Relaxed surfaces of ZnAl4FeMn9B10 (Amm2)

Miller indices refer to the conventional cell with roughly a = 2.9 Å, b = 14.8 Å, c = 11.1 Å. A slab's termination, or an adsorbate's site, needn't be the most stable one. Unless it was free, the lattice is the bulk crystal's, which may come from another functional.

A (001) slab (16 Al, 40 B, 4 Fe, 36 Mn and 4 Zn atoms), relaxed in r2SCAN with the first 30 atoms held:
100
Lattice="5.8406 0 0 0 14.8185 0 0 0 23.7812" pbc="T T F"
B 0 1.48 10.383
B 2.92 1.48 10.383
B 0 4.443 10.396
B 2.92 4.443 10.396
B 0 7.409 10.392
B 2.92 7.409 10.392
B 0 10.376 10.396
B 2.92 10.376 10.396
B 0 13.338 10.383
B 2.92 13.338 10.383
Fe 1.46 0 11.074
Fe 4.38 0 11.074
Mn 1.46 2.952 11.096
Mn 4.38 2.952 11.096
Mn 1.46 5.915 11.101
Mn 4.38 5.915 11.101
Mn 1.46 8.903 11.101
Mn 4.38 8.903 11.101
Mn 1.46 11.866 11.096
Mn 4.38 11.866 11.096
Al 0 1.461 12.68
Al 2.92 1.461 12.68
Al 0 4.437 12.696
Al 2.92 4.437 12.696
Zn 0 7.409 12.694
Zn 2.92 7.409 12.694
Al 0 10.381 12.696
Al 2.92 10.381 12.696
Al 0 13.357 12.68
Al 2.92 13.357 12.68
Zn 0 0 7.159
Zn 2.92 0 7.159
Al 0 2.944 7.159
Al 2.92 2.944 7.159
Al 0 5.914 7.17
Al 2.92 5.914 7.17
Al 0 8.904 7.17
Al 2.92 8.904 7.17
Al 0 11.875 7.159
Al 2.92 11.875 7.159
Mn 1.46 1.468 8.735
Mn 4.38 1.468 8.735
Mn 1.46 4.443 8.731
Mn 4.38 4.443 8.731
Mn 1.46 7.409 8.726
Mn 4.38 7.409 8.726
Mn 1.46 10.376 8.731
Mn 4.38 10.376 8.731
Mn 1.46 13.351 8.735
Mn 4.38 13.351 8.735
B 0 0 9.471
B 2.92 0 9.471
B 0 2.959 9.466
B 2.92 2.959 9.466
B 0 5.927 9.475
B 2.92 5.927 9.475
B 0 8.892 9.475
B 2.92 8.892 9.475
B 0 11.859 9.466
B 2.92 11.859 9.466
Mn 1.46 0 14.323
Mn 4.38 0 14.323
Mn 1.46 2.956 14.321
Mn 4.38 2.956 14.321
Mn 1.46 5.899 14.298
Mn 4.38 5.899 14.298
Mn 1.46 8.92 14.298
Mn 4.38 8.92 14.298
Mn 1.46 11.863 14.321
Mn 4.38 11.863 14.321
B 0 1.483 15.002
B 2.92 1.483 15.002
B 0 4.453 15.011
B 2.92 4.453 15.011
B 0 7.409 14.962
B 2.92 7.409 14.962
B 0 10.365 15.011
B 2.92 10.365 15.011
B 0 13.336 15.002
B 2.92 13.336 15.002
B 0 0 15.973
B 2.92 0 15.973
B 0 2.968 15.97
B 2.92 2.968 15.97
B 0 5.945 15.982
B 2.92 5.945 15.982
B 0 8.874 15.982
B 2.92 8.874 15.982
B 0 11.851 15.97
B 2.92 11.851 15.97
Fe 1.46 7.409 16.496
Fe 4.38 7.409 16.496
Mn 1.46 1.486 16.673
Mn 4.38 1.486 16.673
Mn 1.46 4.471 16.678
Mn 4.38 4.471 16.678
Mn 1.46 10.347 16.678
Mn 4.38 10.347 16.678
Mn 1.46 13.333 16.673
Mn 4.38 13.333 16.673

A (001) slab (16 Al, 40 B, 4 Fe, 36 Mn and 4 Zn atoms), relaxed in r2SCAN with the first 30 atoms held:
100
Lattice="5.8406 0 0 0 14.8185 0 0 0 23.7671" pbc="T T F"
Zn 0 0 11.085
Zn 2.92 0 11.085
Al 0 2.972 11.087
Al 2.92 2.972 11.087
Al 0 5.948 11.071
Al 2.92 5.948 11.071
Al 0 8.87 11.071
Al 2.92 8.87 11.071
Al 0 11.847 11.087
Al 2.92 11.847 11.087
Mn 1.46 1.489 12.682
Mn 4.38 1.489 12.682
Mn 1.46 4.458 12.68
Mn 4.38 4.458 12.68
Mn 1.46 7.409 12.689
Mn 4.38 7.409 12.689
Mn 1.46 10.361 12.68
Mn 4.38 10.361 12.68
Mn 1.46 13.33 12.682
Mn 4.38 13.33 12.682
B 0 0 13.383
B 2.92 0 13.383
B 0 2.966 13.383
B 2.92 2.966 13.383
B 0 5.929 13.384
B 2.92 5.929 13.384
B 0 8.89 13.384
B 2.92 8.89 13.384
B 0 11.853 13.383
B 2.92 11.853 13.383
Mn 1.46 0 7.101
Mn 4.38 0 7.101
Mn 1.46 2.964 7.104
Mn 4.38 2.964 7.104
Mn 1.46 5.928 7.125
Mn 4.38 5.928 7.125
Mn 1.46 8.89 7.125
Mn 4.38 8.89 7.125
Mn 1.46 11.855 7.104
Mn 4.38 11.855 7.104
B 0 1.486 7.81
B 2.92 1.486 7.81
B 0 4.451 7.813
B 2.92 4.451 7.813
B 0 7.409 7.81
B 2.92 7.409 7.81
B 0 10.368 7.813
B 2.92 10.368 7.813
B 0 13.333 7.81
B 2.92 13.333 7.81
B 0 0 8.767
B 2.92 0 8.767
B 0 2.968 8.78
B 2.92 2.968 8.78
B 0 5.931 8.781
B 2.92 5.931 8.781
B 0 8.888 8.781
B 2.92 8.888 8.781
B 0 11.851 8.78
B 2.92 11.851 8.78
Fe 1.46 7.409 9.448
Fe 4.38 7.409 9.448
Mn 1.46 1.488 9.467
Mn 4.38 1.488 9.467
Mn 1.46 4.455 9.465
Mn 4.38 4.455 9.465
Mn 1.46 10.364 9.465
Mn 4.38 10.364 9.465
Mn 1.46 13.331 9.467
Mn 4.38 13.331 9.467
B 0 1.481 14.301
B 2.92 1.481 14.301
B 0 4.447 14.313
B 2.92 4.447 14.313
B 0 7.409 14.302
B 2.92 7.409 14.302
B 0 10.372 14.313
B 2.92 10.372 14.313
B 0 13.337 14.301
B 2.92 13.337 14.301
Fe 1.46 0 14.992
Fe 4.38 0 14.992
Mn 1.46 2.946 15.053
Mn 4.38 2.946 15.053
Mn 1.46 5.933 15.062
Mn 4.38 5.933 15.062
Mn 1.46 8.886 15.062
Mn 4.38 8.886 15.062
Mn 1.46 11.873 15.053
Mn 4.38 11.873 15.053
Al 0 1.426 16.604
Al 2.92 1.426 16.604
Al 0 4.445 16.613
Al 2.92 4.445 16.613
Zn 0 7.409 16.627
Zn 2.92 7.409 16.627
Al 0 10.373 16.613
Al 2.92 10.373 16.613
Al 0 13.393 16.604
Al 2.92 13.393 16.604

A (104) slab (24 Al, 60 B, 6 Fe, 54 Mn and 6 Zn atoms, net moment 3 μB), relaxed in r2SCAN with the first 50 atoms held:
150
Lattice="10.9407 0 0 -0.9053 10.9032 0 0 0 25.013" pbc="T T F"
B 8.988 1.798 11.159
B 0.056 3.98 11.159
B 2.063 6.159 11.16
B 4.068 8.338 11.16
B 6.074 10.518 11.159
Fe 10.588 0.324 11.331
Mn 1.658 2.486 11.347
Mn 7.695 9.045 11.347
Mn 3.667 4.664 11.351
Mn 5.691 6.863 11.351
Al 4.254 2.116 11.503
Zn 6.265 4.304 11.502
Al 8.279 6.489 11.503
Al -0.655 8.687 11.491
Al 1.324 10.837 11.491
Mn 6.845 1.746 11.655
Mn 8.861 3.937 11.655
Mn -0.07 6.122 11.654
Mn 1.934 8.29 11.66
Mn 3.928 10.466 11.654
B 8.456 0.275 11.834
B 10.461 2.453 11.834
B 1.533 4.627 11.844
B 3.541 6.811 11.841
B 5.552 8.992 11.844
B 5.42 1.05 13.169
B 7.429 3.232 13.169
B 9.437 5.415 13.169
B 0.504 7.594 13.17
B 2.509 9.773 13.17
Fe 9.029 1.759 13.341
Mn 0.099 3.921 13.357
Mn 2.108 6.099 13.361
Mn 4.132 8.297 13.361
Mn 6.136 10.48 13.357
Al 0.671 1.368 13.501
Al 2.695 3.551 13.513
Zn 4.706 5.738 13.511
Al 6.72 7.924 13.513
Al 8.727 10.121 13.501
Mn 3.274 0.998 13.664
Mn 5.286 3.181 13.665
Mn 7.302 5.372 13.665
Mn 9.312 7.557 13.664
Mn 0.375 9.725 13.67
B 6.897 1.709 13.844
B 8.902 3.888 13.844
B -0.026 6.061 13.854
B 1.982 8.246 13.851
B 3.993 10.427 13.854
B 3.213 1.068 7.197
B 5.203 3.252 7.172
B 7.225 5.449 7.172
B 9.237 7.612 7.197
B 0.314 9.781 7.23
Mn 6.833 1.762 7.252
Mn 8.845 3.948 7.252
Mn -0.088 6.143 7.288
Mn 3.906 10.482 7.288
Zn 9.401 1.418 7.409
Al 0.48 3.608 7.383
B 6.698 3.905 7.407
Al 2.497 5.825 7.398
Al 4.437 7.933 7.398
Al 6.479 10.126 7.383
B 4.703 1.713 7.545
B 8.717 6.075 7.545
B -0.206 8.246 7.516
Fe 1.885 8.335 7.49
B 1.801 10.426 7.516
Mn 1.109 1 7.595
Mn 3.099 3.201 7.587
Mn 5.11 5.366 7.6
Mn 7.102 7.55 7.587
Mn 9.13 9.715 7.595
B 10.546 0.363 9.121
B 1.614 2.544 9.128
B 3.627 4.719 9.125
B 5.632 6.898 9.125
B 7.633 9.084 9.128
Mn 3.222 1.063 9.367
Mn 5.238 3.216 9.363
Mn 7.264 5.417 9.363
Mn 9.242 7.604 9.367
Fe 0.286 9.807 9.375
Al 5.829 0.674 9.463
Zn 7.839 2.855 9.456
Al 9.846 5.039 9.463
Al 0.887 7.242 9.488
Al 2.892 9.42 9.488
Mn 8.423 0.298 9.639
Mn 10.435 2.485 9.639
Mn 1.497 4.672 9.638
Mn 3.488 6.859 9.646
Mn 5.503 9.025 9.638
B 1.084 1.013 9.825
B 3.1 3.186 9.827
B 5.106 5.371 9.823
B 7.116 7.55 9.827
B 9.116 9.739 9.825
B 1.845 0.308 15.191
B 3.853 2.493 15.178
B 5.857 4.679 15.157
B 7.87 6.857 15.178
B 9.881 9.039 15.191
Fe 7.456 3.207 15.332
Mn 5.477 1.025 15.369
Mn 9.467 5.36 15.369
Mn 0.538 7.549 15.369
Mn 2.557 9.742 15.369
Al 8.075 0.662 15.528
Al 10.044 2.801 15.528
Mn 1.711 2.434 15.647
Mn 3.699 4.629 15.63
Al 1.117 5.001 15.555
Mn 5.729 6.834 15.63
Zn 3.134 7.186 15.564
Mn 7.751 8.996 15.647
Al 5.144 9.376 15.555
Mn 10.658 0.26 15.661
B 3.338 0.961 15.881
B 5.336 3.154 15.869
B 7.334 5.325 15.869
B 9.354 7.497 15.881
B 0.421 9.682 15.893
Fe 5.849 4.686 17.328
Mn 1.87 0.301 17.426
Mn 3.879 2.494 17.397
Mn 7.871 6.831 17.397
Mn 9.89 9.015 17.426
B 0.26 1.766 17.495
B 2.274 3.951 17.503
B 4.282 6.129 17.5
B 6.286 8.31 17.503
B 8.297 10.498 17.495
Al 6.524 2.146 17.603
Al 8.437 4.224 17.603
Al -0.459 6.424 17.624
Zn 1.58 8.615 17.597
Al 3.596 10.829 17.624
Mn 9.08 1.713 17.738
Mn 0.12 3.894 17.744
Mn 6.164 10.461 17.744
B 10.699 0.222 17.827
B 1.75 2.414 17.817
B 3.781 4.582 17.803
Mn 2.137 6.081 17.775
B 5.782 6.756 17.803
Mn 4.152 8.27 17.775
B 7.774 8.959 17.817

A (011) slab (16 Al, 40 B, 4 Fe, 36 Mn and 4 Zn atoms), relaxed in r2SCAN with the first 50 atoms held:
100
Lattice="5.8406 0 0 0 9.2513 0 0 0 31.9624" pbc="T T F"
Mn 1.46 9.249 12
Mn 4.38 9.249 12
B 0 7.636 12.332
B 2.92 7.636 12.332
Al 0 2.14 12.376
Al 2.92 2.14 12.376
B 0 5.882 12.467
B 2.92 5.882 12.467
Mn 1.46 4.279 12.797
Mn 4.38 4.279 12.797
Mn 1.46 6.879 13.779
Mn 4.38 6.879 13.779
B 0 5.258 14.106
B 2.92 5.258 14.106
B 0 3.51 14.241
B 2.92 3.51 14.241
Al 0 9.018 14.171
Al 2.92 9.018 14.171
Mn 1.46 1.91 14.557
Mn 4.38 1.91 14.557
Mn 1.46 4.486 15.568
Mn 4.38 4.486 15.568
B 0 2.884 15.885
B 2.92 2.884 15.885
Zn 0 6.636 15.949
Zn 2.92 6.636 15.949
B 0 1.136 16.014
B 2.92 1.136 16.014
Mn 1.46 8.785 16.336
Mn 4.38 8.785 16.336
Mn 1.46 2.11 17.338
Mn 4.38 2.11 17.338
B 0 0.504 17.648
B 2.92 0.504 17.648
Al 0 4.258 17.73
Al 2.92 4.258 17.73
B 0 8.012 17.79
B 2.92 8.012 17.79
Mn 1.46 6.4 18.12
Mn 4.38 6.4 18.12
Fe 1.46 8.983 19.088
Fe 4.38 8.983 19.088
B 0 7.384 19.421
B 2.92 7.384 19.421
Al 0 1.864 19.499
Al 2.92 1.864 19.499
B 0 5.637 19.566
B 2.92 5.637 19.566
Mn 1.46 4.021 19.896
Mn 4.38 4.021 19.896
B 0 3.785 7.294
B 2.92 3.785 7.294
Mn 1.46 2.256 7.501
Mn 4.38 2.256 7.501
Mn 1.46 4.716 8.446
Mn 4.38 4.716 8.446
Al 0 6.856 8.788
Al 2.92 6.856 8.788
B 0 1.402 8.919
B 2.92 1.402 8.919
B 0 3.147 8.902
B 2.92 3.147 8.902
Mn 1.46 9.038 9.173
Mn 4.38 9.038 9.173
Fe 1.46 2.337 10.267
Fe 4.38 2.337 10.267
B 0 0.733 10.541
B 2.92 0.733 10.541
Al 0 4.504 10.635
Al 2.92 4.504 10.635
B 0 8.242 10.664
B 2.92 8.242 10.664
Mn 1.46 6.649 11.021
Mn 4.38 6.649 11.021
Mn 1.46 6.627 20.886
Mn 4.38 6.627 20.886
B 0 5.023 21.22
B 2.92 5.023 21.22
Al 0 8.755 21.246
Al 2.92 8.755 21.246
B 0 3.279 21.352
B 2.92 3.279 21.352
Mn 1.46 1.664 21.611
Mn 4.38 1.664 21.611
Mn 1.46 4.255 22.7
Mn 4.38 4.255 22.7
B 0 2.578 22.947
B 2.92 2.578 22.947
B 0 0.851 22.996
B 2.92 0.851 22.996
Al 0 6.392 23.13
Al 2.92 6.392 23.13
Mn 1.46 8.541 23.467
Mn 4.38 8.541 23.467
Mn 1.46 1.735 24.416
Mn 4.38 1.735 24.416
B 0 0.205 24.608
B 2.92 0.205 24.608
Zn 0 3.926 24.79
Zn 2.92 3.926 24.79

A (013) slab (24 Al, 60 B, 6 Fe, 54 Mn and 6 Zn atoms), relaxed in r2SCAN with the first 62 atoms held:
150
Lattice="5.8406 0 0 0 22.9077 0 0 0 26.717" pbc="T T F"
Mn 1.46 21.85 11.208
Mn 4.38 21.85 11.208
B 0 5.095 11.37
B 2.92 5.095 11.37
Al 0 14.298 11.43
Al 2.92 14.298 11.43
B 0 0.556 11.529
B 2.92 0.556 11.529
Mn 1.46 6.695 11.698
Mn 4.38 6.695 11.698
Mn 1.46 18.969 11.925
Mn 4.38 18.969 11.925
B 0 2.218 12.074
B 2.92 2.218 12.074
Al 0 11.414 12.166
Al 2.92 11.414 12.166
B 0 20.586 12.246
B 2.92 20.586 12.246
Mn 1.46 3.819 12.41
Mn 4.38 3.819 12.41
Mn 1.46 16.107 12.647
Mn 4.38 16.107 12.647
B 0 22.253 12.79
B 2.92 22.253 12.79
Zn 0 8.53 12.882
Zn 2.92 8.53 12.882
B 0 17.712 12.964
B 2.92 17.712 12.964
Fe 1.46 0.949 13.102
Fe 4.38 0.949 13.102
Mn 1.46 13.241 13.352
Mn 4.38 13.241 13.352
B 0 19.381 13.519
B 2.92 19.381 13.519
Al 0 5.647 13.604
Al 2.92 5.647 13.604
B 0 14.838 13.68
B 2.92 14.838 13.68
Mn 1.46 20.997 13.838
Mn 4.38 20.997 13.838
Mn 1.46 10.361 14.072
Mn 4.38 10.361 14.072
B 0 16.502 14.233
B 2.92 16.502 14.233
Al 0 2.755 14.307
Al 2.92 2.755 14.307
B 0 11.963 14.395
B 2.92 11.963 14.395
Mn 1.46 18.123 14.559
Mn 4.38 18.123 14.559
Mn 1.46 7.471 14.792
Mn 4.38 7.471 14.792
B 0 13.624 14.954
B 2.92 13.624 14.954
Al 0 22.827 15.014
Al 2.92 22.827 15.014
B 0 9.085 15.112
B 2.92 9.085 15.112
Mn 1.46 15.224 15.282
Mn 4.38 15.224 15.282
Mn 1.46 4.59 15.508
Mn 4.38 4.59 15.508
Al 0 8.518 7.139
Al 2.92 8.518 7.139
Mn 1.46 13.485 7.678
Mn 4.38 13.485 7.678
Al 0 5.727 7.902
Al 2.92 5.727 7.902
Mn 1.46 10.497 8.202
Mn 4.38 10.497 8.202
B 0 15 8.174
B 2.92 15 8.174
Al 0 2.863 8.595
Al 2.92 2.863 8.595
B 0 12.114 8.622
B 2.92 12.114 8.622
Mn 1.46 7.547 9.054
Mn 4.38 7.547 9.054
B 0 9.183 9.341
B 2.92 9.183 9.341
B 0 13.707 9.33
B 2.92 13.707 9.33
Zn 0 22.888 9.31
Zn 2.92 22.888 9.31
Fe 1.46 15.287 9.549
Fe 4.38 15.287 9.549
Mn 1.46 4.69 9.763
Mn 4.38 4.69 9.763
B 0 10.853 9.871
B 2.92 10.853 9.871
Al 0 20.043 10.03
Al 2.92 20.043 10.03
B 0 6.31 10.127
B 2.92 6.31 10.127
Mn 1.46 12.428 10.261
Mn 4.38 12.428 10.261
Mn 1.46 1.805 10.469
Mn 4.38 1.805 10.469
B 0 7.984 10.638
B 2.92 7.984 10.638
Al 0 17.165 10.618
Al 2.92 17.165 10.618
B 0 3.431 10.828
B 2.92 3.431 10.828
Mn 1.46 9.602 10.93
Mn 4.38 9.602 10.93
B 0 10.746 15.704
B 2.92 10.746 15.704
Al 0 19.937 15.742
Al 2.92 19.937 15.742
B 0 6.227 15.83
B 2.92 6.227 15.83
Mn 1.46 12.315 16.065
Mn 4.38 12.315 16.065
Mn 1.46 1.752 16.241
Mn 4.38 1.752 16.241
B 0 7.902 16.432
B 2.92 7.902 16.432
B 0 3.339 16.546
B 2.92 3.339 16.546
Fe 1.46 9.446 16.586
Fe 4.38 9.446 16.586
Zn 0 17.017 16.567
Zn 2.92 17.017 16.567
Mn 1.46 21.82 16.911
Mn 4.38 21.82 16.911
B 0 5.015 17.111
B 2.92 5.015 17.111
Al 0 14.261 17.167
Al 2.92 14.261 17.167
B 0 0.486 17.254
B 2.92 0.486 17.254
Mn 1.46 6.634 17.446
Mn 4.38 6.634 17.446
Mn 1.46 18.907 17.688
Mn 4.38 18.907 17.688
B 0 2.147 17.851
B 2.92 2.147 17.851
B 0 20.537 17.871
B 2.92 20.537 17.871
Mn 1.46 3.757 18.163
Mn 4.38 3.757 18.163
B 0 22.161 18.528
B 2.92 22.161 18.528
Mn 1.46 0.859 18.874
Mn 4.38 0.859 18.874
B 0 19.33 19.117
B 2.92 19.33 19.117
Mn 1.46 20.818 19.531
Mn 4.38 20.818 19.531
